Relaxed structures from a DFT study of the fcc Cu(111) / 4 atomic planes of hcp Ru(0001) / fcc Cu(111) junction

They can include metastable forms and reference structures, such as a clean host or a free molecule. Learned potentials proposed many of the starting structures, and made any amorphous part.

The stack (Cu130Ru48), relaxed in r2SCAN under constraints:
178
Lattice="9.2 0 0 -4.6 7.9674 0 0 0 41" pbc="T T F"
Cu 5.308 0.204 6.5
Cu 2.831 0.817 6.5
Cu 0.354 1.43 6.5
Cu 7.077 2.043 6.5
Cu 4.6 2.656 6.5
Cu 2.123 3.269 6.5
Cu -0.354 3.882 6.5
Cu 6.369 4.494 6.5
Cu 3.892 5.107 6.5
Cu 1.415 5.72 6.5
Cu -1.062 6.333 6.5
Cu -3.538 6.946 6.5
Cu 3.185 7.559 6.5
Cu 1.415 0.409 8.551
Cu 8.138 1.021 8.551
Cu 5.662 1.634 8.551
Cu 3.185 2.247 8.551
Cu 0.708 2.86 8.551
Cu -1.769 3.473 8.551
Cu 4.954 4.086 8.551
Cu 2.477 4.699 8.551
Cu 0 5.312 8.551
Cu -2.477 5.925 8.551
Cu 4.246 6.537 8.551
Cu 1.769 7.15 8.551
Cu -0.708 7.763 8.551
Cu 6.713 0.612 10.582
Cu 4.247 1.224 10.606
Cu 1.767 1.821 10.604
Cu -0.725 2.444 10.59
Cu 5.996 3.073 10.596
Cu 3.524 3.665 10.604
Cu 1.049 4.262 10.594
Cu -1.42 4.897 10.597
Cu 5.306 5.516 10.591
Cu 2.823 6.11 10.58
Cu 0.357 6.727 10.593
Cu -2.106 7.35 10.593
Cu 4.601 7.961 10.58
Cu 5.305 0.172 12.644
Cu 0.316 1.433 12.631
Cu 7.018 2.058 12.627
Cu 3.903 5.104 12.632
Cu 1.412 5.653 12.625
Cu -3.501 6.973 12.616
Cu 3.172 7.543 12.584
Cu 2.844 0.814 12.675
Cu 4.58 2.664 12.68
Cu 2.102 3.236 12.676
Cu -0.39 3.864 12.656
Cu 6.366 4.519 12.658
Cu -1.041 6.314 12.659
Cu 7.972 1.003 14.614
Cu 4.329 6.619 14.599
Cu 1.807 6.982 14.628
Cu 1.346 0.544 14.691
Cu 5.559 1.515 14.713
Cu 0.614 2.877 14.723
Cu -1.852 3.454 14.741
Cu 5.017 4.114 14.724
Cu 2.607 4.644 14.704
Cu 0.023 5.237 14.745
Cu -2.448 6.002 14.735
Cu -0.72 7.7 14.727
Cu 3.173 2.243 14.76
Ru 3.957 0.999 16.964
Ru 8.607 0.977 16.996
Ru 1.676 2.295 16.967
Ru 6.283 2.324 16.978
Ru -0.618 3.645 16.981
Ru 3.925 3.624 16.969
Ru 6.24 4.926 16.982
Ru 1.619 4.992 16.981
Ru -0.67 6.306 16.979
Ru 3.92 6.262 17.002
Ru -2.945 7.577 16.983
Ru 1.641 7.672 16.991
Ru 2.421 0.971 19.071
Ru 7.033 0.989 19.072
Ru 0.126 2.312 19.092
Ru 4.724 2.312 19.07
Ru 2.411 3.642 19.081
Ru 7.026 3.641 19.107
Ru 0.113 4.968 19.112
Ru 4.716 4.961 19.08
Ru -2.18 6.279 19.103
Ru 2.411 6.299 19.074
Ru 0.118 7.62 19.076
Ru 4.724 7.609 19.069
Ru 3.956 0.981 21.201
Ru 8.564 0.977 21.244
Ru 1.663 2.301 21.222
Ru 6.249 2.305 21.223
Ru -0.645 3.634 21.245
Ru 3.945 3.628 21.218
Ru 1.651 4.972 21.244
Ru 6.244 4.955 21.25
Ru -0.645 6.3 21.238
Ru -2.937 7.613 21.231
Ru 1.653 7.634 21.225
Ru 3.949 6.291 21.253
Ru 2.444 0.948 23.339
Ru 7.052 1.022 23.333
Ru 0.148 2.314 23.343
Ru 4.695 2.311 23.337
Ru 2.379 3.642 23.341
Ru 7.017 3.621 23.346
Ru 4.675 4.943 23.323
Ru 0.108 4.971 23.35
Ru -2.167 6.241 23.341
Ru 2.408 6.332 23.322
Ru 0.14 7.64 23.339
Ru 4.756 7.609 23.314
Cu 6.431 0.199 25.613
Cu 4.027 0.954 25.557
Cu 1.476 1.607 25.596
Cu -1.014 2.159 25.586
Cu 5.852 2.797 25.586
Cu 3.465 3.377 25.6
Cu 0.882 3.957 25.573
Cu -1.578 4.691 25.576
Cu 0.148 6.403 25.59
Cu -2.382 7.228 25.625
Cu 5.223 5.332 25.697
Cu 2.693 5.708 25.693
Cu 4.267 7.704 25.726
Cu 1.938 3.005 27.648
Cu -0.563 3.594 27.632
Cu -1.3 6.063 27.649
Cu 2.613 0.577 27.671
Cu 0.134 1.174 27.685
Cu 6.859 1.721 27.654
Cu 4.417 2.356 27.663
Cu 6.191 4.191 27.673
Cu 3.726 4.802 27.71
Cu 1.183 5.418 27.666
Cu -3.75 6.698 27.721
Cu 2.935 7.244 27.72
Cu 0.458 7.869 27.664
Cu 1.202 0.14 29.735
Cu 7.925 0.734 29.727
Cu 5.448 1.338 29.719
Cu 2.976 1.974 29.72
Cu 0.501 2.589 29.715
Cu 7.225 3.174 29.714
Cu 4.753 3.789 29.731
Cu 2.262 4.42 29.722
Cu -0.228 5.026 29.711
Cu -2.694 5.633 29.726
Cu 4.031 6.251 29.741
Cu 1.534 6.86 29.731
Cu -0.937 7.48 29.719
Cu 6.502 0.32 31.766
Cu 4.026 0.933 31.766
Cu 1.549 1.546 31.766
Cu -0.928 2.159 31.766
Cu 5.795 2.772 31.766
Cu 3.318 3.384 31.766
Cu 0.841 3.997 31.766
Cu -1.636 4.61 31.766
Cu 5.087 5.223 31.766
Cu 2.61 5.836 31.766
Cu 0.133 6.449 31.766
Cu -2.344 7.062 31.766
Cu 4.379 7.675 31.766
Cu 2.61 0.524 33.817
Cu 0.133 1.137 33.817
Cu 6.856 1.75 33.817
Cu 4.379 2.363 33.817
Cu 1.902 2.976 33.817
Cu -0.574 3.589 33.817
Cu 6.149 4.202 33.817
Cu 3.672 4.814 33.817
Cu 1.195 5.427 33.817
Cu -1.282 6.04 33.817
Cu -3.759 6.653 33.817
Cu 2.964 7.266 33.817
Cu 0.487 7.879 33.817

The stack (Cu130Ru48), relaxed in r2SCAN under constraints:
178
Lattice="9.2 0 0 -4.6 7.9674 0 0 0 41" pbc="T T F"
Cu 5.308 0.204 6.5
Cu 2.831 0.817 6.5
Cu 0.354 1.43 6.5
Cu 7.077 2.043 6.5
Cu 4.6 2.656 6.5
Cu 2.123 3.269 6.5
Cu -0.354 3.882 6.5
Cu 6.369 4.494 6.5
Cu 3.892 5.107 6.5
Cu 1.415 5.72 6.5
Cu -1.062 6.333 6.5
Cu -3.538 6.946 6.5
Cu 3.185 7.559 6.5
Cu 1.415 0.409 8.551
Cu 8.138 1.021 8.551
Cu 5.662 1.634 8.551
Cu 3.185 2.247 8.551
Cu 0.708 2.86 8.551
Cu -1.769 3.473 8.551
Cu 4.954 4.086 8.551
Cu 2.477 4.699 8.551
Cu 0 5.312 8.551
Cu -2.477 5.925 8.551
Cu 4.246 6.537 8.551
Cu 1.769 7.15 8.551
Cu -0.708 7.763 8.551
Cu 6.719 0.599 10.577
Cu 4.254 1.217 10.596
Cu 1.787 1.831 10.595
Cu -0.711 2.443 10.583
Cu 6.002 3.069 10.585
Cu 3.534 3.675 10.608
Cu 1.054 4.268 10.604
Cu -1.43 4.894 10.595
Cu 5.295 5.522 10.6
Cu 2.819 6.113 10.597
Cu 0.348 6.714 10.59
Cu -2.116 7.349 10.597
Cu -4.593 7.965 10.583
Cu 5.314 0.137 12.618
Cu 0.382 1.452 12.612
Cu 7.042 2.039 12.589
Cu -0.4 3.875 12.647
Cu 6.324 4.513 12.649
Cu -3.514 6.971 12.647
Cu 3.207 7.551 12.605
Cu 2.863 0.803 12.664
Cu 4.589 2.642 12.655
Cu 2.125 3.261 12.68
Cu 3.883 5.118 12.677
Cu 1.403 5.675 12.662
Cu -1.074 6.308 12.658
Cu 8.149 1.09 14.568
Cu 5.631 1.461 14.633
Cu 1.431 0.518 14.714
Cu 3.16 2.208 14.739
Cu 0.618 2.962 14.704
Cu -1.947 3.439 14.671
Cu 4.885 4.01 14.729
Cu -0.036 5.295 14.735
Cu 4.363 6.606 14.698
Cu 1.921 7.067 14.666
Cu -0.67 7.665 14.738
Cu 2.515 4.683 14.754
Cu -2.495 5.93 14.753
Ru 3.461 0.833 16.978
Ru 8.068 0.788 17.007
Ru 1.197 2.109 16.982
Ru 5.786 2.187 16.99
Ru -1.06 3.468 16.989
Ru 3.478 3.481 16.966
Ru 1.184 4.792 16.972
Ru 5.801 4.796 16.975
Ru -1.115 6.138 16.981
Ru 3.439 6.102 16.971
Ru -3.441 7.407 16.98
Ru 1.137 7.49 16.985
Ru 1.944 0.799 19.096
Ru 6.539 0.82 19.072
Ru -0.351 2.135 19.069
Ru 4.245 2.141 19.077
Ru 1.944 3.462 19.076
Ru 6.558 3.479 19.08
Ru -0.353 4.801 19.098
Ru 4.249 4.798 19.07
Ru -2.65 6.126 19.105
Ru 1.934 6.129 19.079
Ru 4.241 7.447 19.077
Ru -0.362 7.454 19.11
Ru 3.477 0.814 21.241
Ru 8.071 0.811 21.246
Ru 1.18 2.131 21.244
Ru 5.779 2.154 21.231
Ru -1.116 3.471 21.245
Ru 3.484 3.47 21.209
Ru 1.191 4.79 21.229
Ru 5.775 4.797 21.216
Ru -1.121 6.123 21.247
Ru 3.476 6.118 21.21
Ru -3.434 7.442 21.236
Ru 1.179 7.455 21.239
Ru 1.933 0.769 23.336
Ru 6.511 0.84 23.335
Ru -0.359 2.144 23.306
Ru 4.253 2.133 23.342
Ru 1.982 3.419 23.332
Ru 6.567 3.521 23.334
Ru -0.309 4.813 23.337
Ru 4.248 4.792 23.335
Ru -2.658 6.135 23.344
Ru 1.943 6.115 23.341
Ru 4.186 7.445 23.333
Ru -0.351 7.452 23.351
Cu 7.241 0.176 25.628
Cu 4.667 0.858 25.569
Cu 2.207 1.652 25.643
Cu 6.402 2.56 25.632
Cu 3.907 3.386 25.577
Cu 1.325 4.054 25.645
Cu -1.168 4.492 25.646
Cu 5.68 5.127 25.571
Cu 3.259 5.797 25.572
Cu 0.694 6.405 25.573
Cu -1.708 7.046 25.576
Cu -4.051 7.676 25.625
Cu -0.289 2.097 25.762
Cu 3.229 0.469 27.645
Cu -0.666 5.979 27.646
Cu 1.108 7.829 27.64
Cu 0.787 1.079 27.719
Cu 7.462 1.668 27.715
Cu 4.956 2.301 27.654
Cu 2.503 2.971 27.683
Cu 0.023 3.556 27.723
Cu 6.727 4.109 27.683
Cu 4.284 4.765 27.659
Cu 1.82 5.416 27.66
Cu -3.115 6.568 27.656
Cu 3.628 7.205 27.674
Cu 1.821 0.045 29.726
Cu 8.539 0.671 29.735
Cu 6.039 1.288 29.723
Cu 3.565 1.898 29.716
Cu 1.102 2.518 29.738
Cu -1.382 3.123 29.737
Cu 5.334 3.732 29.723
Cu 2.87 4.366 29.724
Cu 0.402 4.979 29.726
Cu -2.075 5.565 29.716
Cu 4.652 6.185 29.722
Cu 2.171 6.818 29.716
Cu -0.311 7.416 29.707
Cu 7.114 0.258 31.766
Cu 4.637 0.87 31.766
Cu 2.16 1.483 31.766
Cu -0.317 2.096 31.766
Cu 6.406 2.709 31.766
Cu 3.93 3.322 31.766
Cu 1.453 3.935 31.766
Cu -1.024 4.548 31.766
Cu 5.699 5.161 31.766
Cu 3.222 5.774 31.766
Cu 0.745 6.386 31.766
Cu -1.732 6.999 31.766
Cu -4.209 7.612 31.766
Cu 3.222 0.462 33.817
Cu 0.745 1.075 33.817
Cu 7.468 1.688 33.817
Cu 4.991 2.301 33.817
Cu 2.514 2.913 33.817
Cu 0.037 3.526 33.817
Cu 6.76 4.139 33.817
Cu 4.283 4.752 33.817
Cu 1.806 5.365 33.817
Cu -0.67 5.978 33.817
Cu -3.147 6.591 33.817
Cu 3.576 7.204 33.817
Cu 1.099 7.816 33.817

The stack (Cu129Ru48), relaxed in r2SCAN under constraints:
177
Lattice="9.2 0 0 -4.6 7.9674 0 0 0 41" pbc="T T F"
Cu 5.308 0.204 6.5
Cu 2.831 0.817 6.5
Cu 0.354 1.43 6.5
Cu 7.077 2.043 6.5
Cu 4.6 2.656 6.5
Cu 2.123 3.269 6.5
Cu -0.354 3.882 6.5
Cu 6.369 4.494 6.5
Cu 3.892 5.107 6.5
Cu 1.415 5.72 6.5
Cu -1.062 6.333 6.5
Cu -3.538 6.946 6.5
Cu 3.185 7.559 6.5
Cu 1.415 0.409 8.551
Cu 8.138 1.021 8.551
Cu 5.662 1.634 8.551
Cu 3.185 2.247 8.551
Cu 0.708 2.86 8.551
Cu -1.769 3.473 8.551
Cu 4.954 4.086 8.551
Cu 2.477 4.699 8.551
Cu 0 5.312 8.551
Cu -2.477 5.925 8.551
Cu 4.246 6.537 8.551
Cu 1.769 7.15 8.551
Cu -0.708 7.763 8.551
Cu 6.692 0.602 10.602
Cu 4.213 1.24 10.596
Cu 1.764 1.852 10.613
Cu -0.713 2.418 10.598
Cu 6.009 3.04 10.602
Cu 3.556 3.694 10.596
Cu 1.081 4.292 10.566
Cu -1.414 4.857 10.573
Cu 5.331 5.503 10.609
Cu 2.85 6.145 10.578
Cu 0.321 6.749 10.559
Cu -2.142 7.351 10.597
Cu 4.599 7.963 10.618
Cu 1.4 5.809 12.538
Cu 5.162 0.206 12.636
Cu -0.236 3.824 12.595
Cu -1.12 6.211 12.583
Cu 2.774 0.771 12.667
Cu 0.399 1.422 12.687
Cu 7.073 2.018 12.669
Cu 4.584 2.669 12.686
Cu 2.206 3.348 12.652
Cu 6.405 4.4 12.673
Cu 3.901 5.187 12.656
Cu -3.572 6.912 12.682
Cu 3.127 7.634 12.666
Cu 6.164 0.065 14.768
Cu 1.441 0.183 14.759
Cu 8.297 1.424 14.759
Cu 3.789 1.474 14.755
Cu 1.289 2.747 14.761
Cu 6.024 2.822 14.751
Cu 3.699 4.027 14.754
Cu -0.987 4.203 14.78
Cu 1.431 5.329 14.81
Cu -3.162 5.533 14.764
Cu 3.791 6.68 14.763
Cu -0.784 6.901 14.787
Ru 2.962 0.138 16.93
Ru 7.577 0.122 16.932
Ru 0.659 1.454 16.935
Ru 5.272 1.452 16.911
Ru 2.951 2.781 16.916
Ru 7.565 2.785 16.918
Ru 0.649 4.104 16.932
Ru 5.262 4.121 16.913
Ru 2.965 5.436 16.927
Ru -1.639 5.459 16.93
Ru 0.673 6.765 16.928
Ru 5.266 6.776 16.936
Ru 1.433 0.129 19.042
Ru 6.033 0.129 19.022
Ru 3.732 1.458 19.018
Ru 8.333 1.46 19.037
Ru 1.431 2.785 19.041
Ru 6.029 2.788 19.01
Ru -0.873 4.115 19.036
Ru 3.728 4.114 19.023
Ru 1.43 5.44 19.039
Ru 6.027 5.443 19.03
Ru -0.869 6.768 19.035
Ru 3.732 6.769 19.039
Ru 2.975 0.127 21.182
Ru 7.561 0.14 21.176
Ru 0.67 1.458 21.196
Ru 5.267 1.458 21.156
Ru 2.972 2.781 21.179
Ru 7.556 2.783 21.174
Ru 0.663 4.113 21.19
Ru 5.257 4.105 21.173
Ru -1.643 5.435 21.195
Ru 2.962 5.446 21.193
Ru 0.666 6.774 21.182
Ru 5.263 6.77 21.205
Ru 1.467 0.122 23.269
Ru 6.048 0.145 23.286
Ru 3.751 1.427 23.286
Ru -0.84 1.498 23.287
Ru 1.456 2.793 23.294
Ru 6.004 2.786 23.282
Ru -0.874 4.097 23.29
Ru 3.69 4.122 23.288
Ru 1.419 5.446 23.295
Ru 5.988 5.421 23.271
Ru -0.856 6.717 23.286
Ru 3.72 6.812 23.276
Cu 5.326 1.408 25.503
Cu 2.772 2.06 25.545
Cu 0.289 2.611 25.536
Cu 7.158 3.249 25.533
Cu 4.765 3.826 25.548
Cu 2.176 4.412 25.519
Cu -0.28 5.149 25.526
Cu 1.442 6.863 25.536
Cu 7.733 0.651 25.559
Cu 3.987 6.155 25.64
Cu -1.09 7.681 25.575
Cu 0.963 0.182 25.676
Cu -2.682 5.778 25.652
Cu 6.357 0.355 27.611
Cu 3.913 1.031 27.619
Cu 1.433 1.625 27.633
Cu -1.042 2.171 27.603
Cu 5.717 2.808 27.61
Cu 3.236 3.458 27.595
Cu 0.736 4.046 27.581
Cu -1.709 4.642 27.623
Cu 2.48 5.871 27.614
Cu -0.001 6.517 27.599
Cu 5.023 5.254 27.66
Cu -2.451 7.149 27.673
Cu 4.232 7.694 27.67
Cu 2.503 0.592 29.684
Cu 0.026 1.185 29.676
Cu 6.748 1.79 29.668
Cu 4.276 2.427 29.668
Cu 1.801 3.041 29.663
Cu -0.674 3.625 29.663
Cu 6.054 4.241 29.68
Cu 3.561 4.873 29.67
Cu 1.072 5.478 29.66
Cu -1.393 6.085 29.675
Cu -3.869 6.703 29.691
Cu 2.834 7.312 29.68
Cu 0.363 7.932 29.668
Cu 1.081 0.16 31.715
Cu 7.804 0.773 31.715
Cu 5.327 1.385 31.715
Cu 2.85 1.998 31.715
Cu 0.373 2.611 31.715
Cu 7.096 3.224 31.715
Cu 4.619 3.837 31.715
Cu 2.142 4.45 31.715
Cu -0.335 5.063 31.715
Cu -2.812 5.676 31.715
Cu 3.912 6.288 31.715
Cu 1.435 6.901 31.715
Cu -1.042 7.514 31.715
Cu 6.388 0.364 33.766
Cu 3.912 0.977 33.766
Cu 1.435 1.59 33.766
Cu -1.042 2.203 33.766
Cu 5.681 2.815 33.766
Cu 3.204 3.428 33.766
Cu 0.727 4.041 33.766
Cu -1.75 4.654 33.766
Cu 4.973 5.267 33.766
Cu 2.496 5.88 33.766
Cu 0.019 6.493 33.766
Cu -2.458 7.106 33.766
Cu 4.265 7.719 33.766

The stack (Cu128Ru48), relaxed in r2SCAN under constraints:
176
Lattice="9.2 0 0 -4.6 7.9674 0 0 0 41" pbc="T T F"
Cu 5.308 0.204 6.5
Cu 2.831 0.817 6.5
Cu 0.354 1.43 6.5
Cu 7.077 2.043 6.5
Cu 4.6 2.656 6.5
Cu 2.123 3.269 6.5
Cu -0.354 3.882 6.5
Cu 6.369 4.494 6.5
Cu 3.892 5.107 6.5
Cu 1.415 5.72 6.5
Cu -1.062 6.333 6.5
Cu -3.538 6.946 6.5
Cu 3.185 7.559 6.5
Cu 1.415 0.409 8.551
Cu 8.138 1.021 8.551
Cu 5.662 1.634 8.551
Cu 3.185 2.247 8.551
Cu 0.708 2.86 8.551
Cu -1.769 3.473 8.551
Cu 4.954 4.086 8.551
Cu 2.477 4.699 8.551
Cu 0 5.312 8.551
Cu -2.477 5.925 8.551
Cu 4.246 6.537 8.551
Cu 1.769 7.15 8.551
Cu -0.708 7.763 8.551
Cu 0.022 0.005 10.6
Cu 6.751 0.63 10.565
Cu 4.241 1.191 10.562
Cu 1.784 1.818 10.608
Cu -0.693 2.46 10.597
Cu 5.981 3.074 10.569
Cu 3.506 3.684 10.588
Cu 1.056 4.285 10.619
Cu -1.439 4.882 10.612
Cu 5.28 5.519 10.599
Cu 2.828 6.15 10.607
Cu 0.356 6.715 10.588
Cu -2.125 7.315 10.596
Cu 5.415 0.189 12.558
Cu 2.87 0.684 12.646
Cu 7.027 2.161 12.585
Cu 4.494 2.577 12.565
Cu 0.351 1.462 12.666
Cu 2.075 3.2 12.677
Cu -0.379 3.921 12.685
Cu 6.248 4.507 12.662
Cu 3.832 5.088 12.665
Cu 1.475 5.716 12.675
Cu -1.005 6.289 12.66
Cu -3.541 6.927 12.688
Cu 3.248 7.654 12.659
Cu 0.301 0.19 14.753
Cu 4.793 0.26 14.8
Cu 7.252 1.412 14.787
Cu 2.644 1.709 14.767
Cu 0.373 2.86 14.759
Cu 5.05 2.951 14.797
Cu -1.878 4.134 14.764
Cu 2.649 4.286 14.761
Cu 0.249 5.524 14.76
Cu 4.993 5.549 14.753
Cu 2.521 6.808 14.764
Cu -2.026 6.932 14.755
Ru 1.86 0.243 16.914
Ru 6.447 0.221 16.927
Ru -0.436 1.557 16.924
Ru 4.158 1.574 16.931
Ru 1.859 2.898 16.934
Ru 6.477 2.879 16.933
Ru -0.434 4.209 16.935
Ru 4.162 4.219 16.923
Ru -2.731 5.537 16.915
Ru 1.85 5.538 16.931
Ru -0.448 6.866 16.928
Ru 4.152 6.867 16.911
Ru 0.327 0.23 19.016
Ru 4.923 0.23 19.029
Ru 2.626 1.56 19.028
Ru 7.227 1.556 19.029
Ru 0.326 2.887 19.038
Ru 4.93 2.888 19.029
Ru -1.972 4.215 19.032
Ru 2.63 4.216 19.035
Ru 0.323 5.543 19.039
Ru 4.93 5.543 19.016
Ru -1.976 6.871 19.02
Ru 2.626 6.869 19.025
Ru 1.858 0.231 21.183
Ru 6.459 0.228 21.177
Ru -0.44 1.559 21.182
Ru 4.159 1.557 21.185
Ru 1.861 2.888 21.186
Ru 6.462 2.885 21.192
Ru -0.44 4.215 21.2
Ru 4.166 4.214 21.183
Ru -2.74 5.542 21.194
Ru 1.86 5.543 21.182
Ru -0.445 6.868 21.191
Ru 4.162 6.869 21.173
Ru 0.314 0.236 23.278
Ru 4.929 0.216 23.282
Ru 7.226 1.547 23.286
Ru 2.62 1.563 23.284
Ru 0.331 2.891 23.296
Ru 4.931 2.872 23.288
Ru -1.974 4.209 23.301
Ru 2.643 4.226 23.282
Ru 0.334 5.545 23.299
Ru 4.927 5.546 23.288
Ru -1.986 6.877 23.295
Ru 2.631 6.87 23.281
Cu 1.728 0.333 25.438
Cu 4.119 1.437 25.406
Cu 1.927 3.011 25.421
Cu 4.298 4.17 25.438
Cu 6.423 0.14 25.455
Cu -0.476 1.632 25.451
Cu 6.487 2.789 25.451
Cu -0.419 4.265 25.46
Cu -2.754 5.518 25.457
Cu 1.955 5.559 25.455
Cu -0.545 6.831 25.455
Cu 4.166 6.912 25.455
Cu 0 0.546 27.542
Cu 6.704 1.314 27.547
Cu -0.774 3.04 27.543
Cu 0.968 4.858 27.545
Cu -1.409 5.532 27.529
Cu 5.267 6.147 27.542
Cu 2.774 6.771 27.522
Cu 1.698 2.347 27.643
Cu 5.923 3.79 27.551
Cu 3.367 4.324 27.593
Cu 0.404 7.438 27.562
Cu -2.025 7.949 27.598
Cu 4.224 1.954 27.67
Cu 7.738 0.223 29.596
Cu 5.284 0.842 29.632
Cu 0.281 2.042 29.629
Cu 7.015 2.694 29.611
Cu 4.555 3.332 29.646
Cu 2.06 3.884 29.634
Cu -0.403 4.498 29.613
Cu -2.859 5.152 29.611
Cu 3.853 5.757 29.605
Cu 1.386 6.333 29.6
Cu -1.063 6.949 29.626
Cu -3.56 7.58 29.61
Cu 2.801 1.437 29.657
Cu 3.849 0.425 31.663
Cu 1.372 1.038 31.663
Cu 8.095 1.65 31.663
Cu 5.618 2.263 31.663
Cu 3.141 2.876 31.663
Cu 0.664 3.489 31.663
Cu -1.813 4.102 31.663
Cu 4.911 4.715 31.663
Cu 2.434 5.328 31.663
Cu -0.043 5.941 31.663
Cu -2.52 6.553 31.663
Cu 4.203 7.166 31.663
Cu 1.726 7.779 31.663
Cu 2.434 0.016 33.714
Cu -0.043 0.629 33.714
Cu 6.68 1.242 33.714
Cu 4.203 1.855 33.714
Cu 1.726 2.468 33.714
Cu -0.751 3.08 33.714
Cu 5.972 3.693 33.714
Cu 3.495 4.306 33.714
Cu 1.018 4.919 33.714
Cu -1.459 5.532 33.714
Cu 5.264 6.145 33.714
Cu 2.787 6.758 33.714
Cu 0.311 7.371 33.714

The stack (Cu128Ru48), relaxed in r2SCAN under constraints:
176
Lattice="9.2 0 0 -4.6 7.9674 0 0 0 41" pbc="T T F"
Cu 5.308 0.204 6.5
Cu 2.831 0.817 6.5
Cu 0.354 1.43 6.5
Cu 7.077 2.043 6.5
Cu 4.6 2.656 6.5
Cu 2.123 3.269 6.5
Cu -0.354 3.882 6.5
Cu 6.369 4.494 6.5
Cu 3.892 5.107 6.5
Cu 1.415 5.72 6.5
Cu -1.062 6.333 6.5
Cu -3.538 6.946 6.5
Cu 3.185 7.559 6.5
Cu 1.415 0.409 8.551
Cu 8.138 1.021 8.551
Cu 5.662 1.634 8.551
Cu 3.185 2.247 8.551
Cu 0.708 2.86 8.551
Cu -1.769 3.473 8.551
Cu 4.954 4.086 8.551
Cu 2.477 4.699 8.551
Cu 0 5.312 8.551
Cu -2.477 5.925 8.551
Cu 4.246 6.537 8.551
Cu 1.769 7.15 8.551
Cu -0.708 7.763 8.551
Cu 9.183 0.013 10.612
Cu 6.719 0.595 10.612
Cu 4.227 1.2 10.603
Cu 1.768 1.852 10.602
Cu -0.691 2.465 10.586
Cu 6.017 3.017 10.57
Cu 3.554 3.653 10.601
Cu 1.093 4.307 10.586
Cu -1.419 4.909 10.556
Cu 5.294 5.5 10.579
Cu 2.837 6.125 10.617
Cu 0.338 6.741 10.599
Cu -2.167 7.367 10.582
Cu 6.379 4.397 12.542
Cu 7.2 2.029 12.638
Cu -0.303 3.999 12.582
Cu -1.194 6.379 12.596
Cu -3.639 6.863 12.642
Cu 5.292 0.217 12.672
Cu 2.763 0.817 12.68
Cu 0.388 1.471 12.671
Cu 4.646 2.571 12.663
Cu 2.148 3.302 12.675
Cu 3.878 5.026 12.663
Cu 1.373 5.809 12.668
Cu 3.182 7.541 12.693
Cu 4.052 0.805 14.756
Cu 8.536 0.795 14.758
Cu 1.703 2.081 14.754
Cu 6.186 2.159 14.77
Cu -0.683 3.34 14.789
Cu 3.98 3.537 14.759
Cu 1.738 4.696 14.763
Cu 6.324 4.903 14.81
Cu -0.456 5.997 14.781
Cu 4.059 6.207 14.757
Cu 1.731 7.384 14.757
Cu -2.771 7.49 14.762
Ru 0.939 0.794 16.919
Ru 5.548 0.792 16.926
Ru 3.247 2.127 16.913
Ru 7.831 2.114 16.936
Ru 0.937 3.448 16.921
Ru 5.542 3.464 16.926
Ru -1.351 4.775 16.933
Ru 3.246 4.792 16.926
Ru 0.958 6.103 16.936
Ru 5.543 6.124 16.936
Ru -1.34 7.428 16.92
Ru 3.244 7.437 16.935
Ru 4.013 0.797 19.02
Ru 8.613 0.798 19.039
Ru 1.711 2.126 19.018
Ru 6.312 2.128 19.035
Ru -0.589 3.452 19.036
Ru 4.013 3.455 19.023
Ru 1.712 4.777 19.034
Ru 6.315 4.782 19.035
Ru -0.586 6.104 19.034
Ru 4.014 6.11 19.04
Ru -2.884 7.438 19.028
Ru 1.713 7.436 19.041
Ru 0.949 0.795 21.174
Ru 5.544 0.8 21.168
Ru 3.244 2.123 21.16
Ru 7.846 2.124 21.192
Ru 0.945 3.451 21.187
Ru 5.543 3.452 21.181
Ru -1.355 4.779 21.198
Ru 3.243 4.778 21.177
Ru 0.945 6.109 21.184
Ru 5.547 6.106 21.182
Ru -1.352 7.436 21.169
Ru 3.247 7.437 21.181
Ru 4.011 0.8 23.281
Ru 8.625 0.789 23.296
Ru 1.716 2.118 23.288
Ru 6.308 2.124 23.297
Ru 4.001 3.443 23.281
Ru -0.586 3.451 23.309
Ru 1.71 4.787 23.298
Ru 6.301 4.774 23.303
Ru -0.588 6.117 23.301
Ru 4.006 6.104 23.291
Ru -2.878 7.432 23.284
Ru 1.709 7.452 23.285
Cu 2.415 6.229 25.431
Cu 4.879 7.322 25.437
Cu 2.52 0.733 25.472
Cu 7.196 0.878 25.46
Cu 0.252 2.106 25.47
Cu 4.728 2.148 25.472
Cu 7.082 3.424 25.478
Cu 2.367 3.464 25.466
Cu 4.627 4.696 25.454
Cu 0.132 4.845 25.477
Cu -2.132 6.011 25.472
Cu 0.213 7.546 25.472
Cu 4.088 0.914 27.539
Cu -1.529 4.637 27.548
Cu 6.486 0.22 27.607
Cu 1.593 1.581 27.559
Cu -0.946 2.158 27.56
Cu 5.881 2.783 27.56
Cu 3.502 3.373 27.568
Cu 0.959 3.935 27.565
Cu 5.254 5.333 27.62
Cu 0.229 6.358 27.566
Cu -2.285 7.158 27.572
Cu 2.76 5.746 27.679
Cu 4.361 7.739 27.667
Cu 1.274 0.125 29.641
Cu 5.505 1.351 29.623
Cu 3.043 1.944 29.614
Cu 0.545 2.549 29.626
Cu 7.281 3.197 29.629
Cu 4.826 3.81 29.632
Cu -0.127 4.996 29.631
Cu -2.582 5.651 29.642
Cu -0.829 7.466 29.616
Cu 7.957 0.744 29.659
Cu 2.341 4.363 29.653
Cu 4.121 6.25 29.674
Cu 1.628 6.831 29.654
Cu 2.695 0.526 31.679
Cu 0.218 1.139 31.679
Cu 6.942 1.752 31.679
Cu 4.465 2.365 31.679
Cu 1.988 2.978 31.679
Cu -0.489 3.591 31.679
Cu 6.234 4.204 31.679
Cu 3.757 4.816 31.679
Cu 1.28 5.429 31.679
Cu -1.197 6.042 31.679
Cu -3.674 6.655 31.679
Cu 3.049 7.268 31.679
Cu 0.572 7.881 31.679
Cu 6.588 0.322 33.73
Cu 4.111 0.935 33.73
Cu 1.634 1.548 33.73
Cu -0.843 2.161 33.73
Cu 5.88 2.774 33.73
Cu 3.403 3.386 33.73
Cu 0.926 3.999 33.73
Cu -1.551 4.612 33.73
Cu 5.172 5.225 33.73
Cu 2.695 5.838 33.73
Cu 0.218 6.451 33.73
Cu -2.258 7.064 33.73
Cu 4.465 7.677 33.73
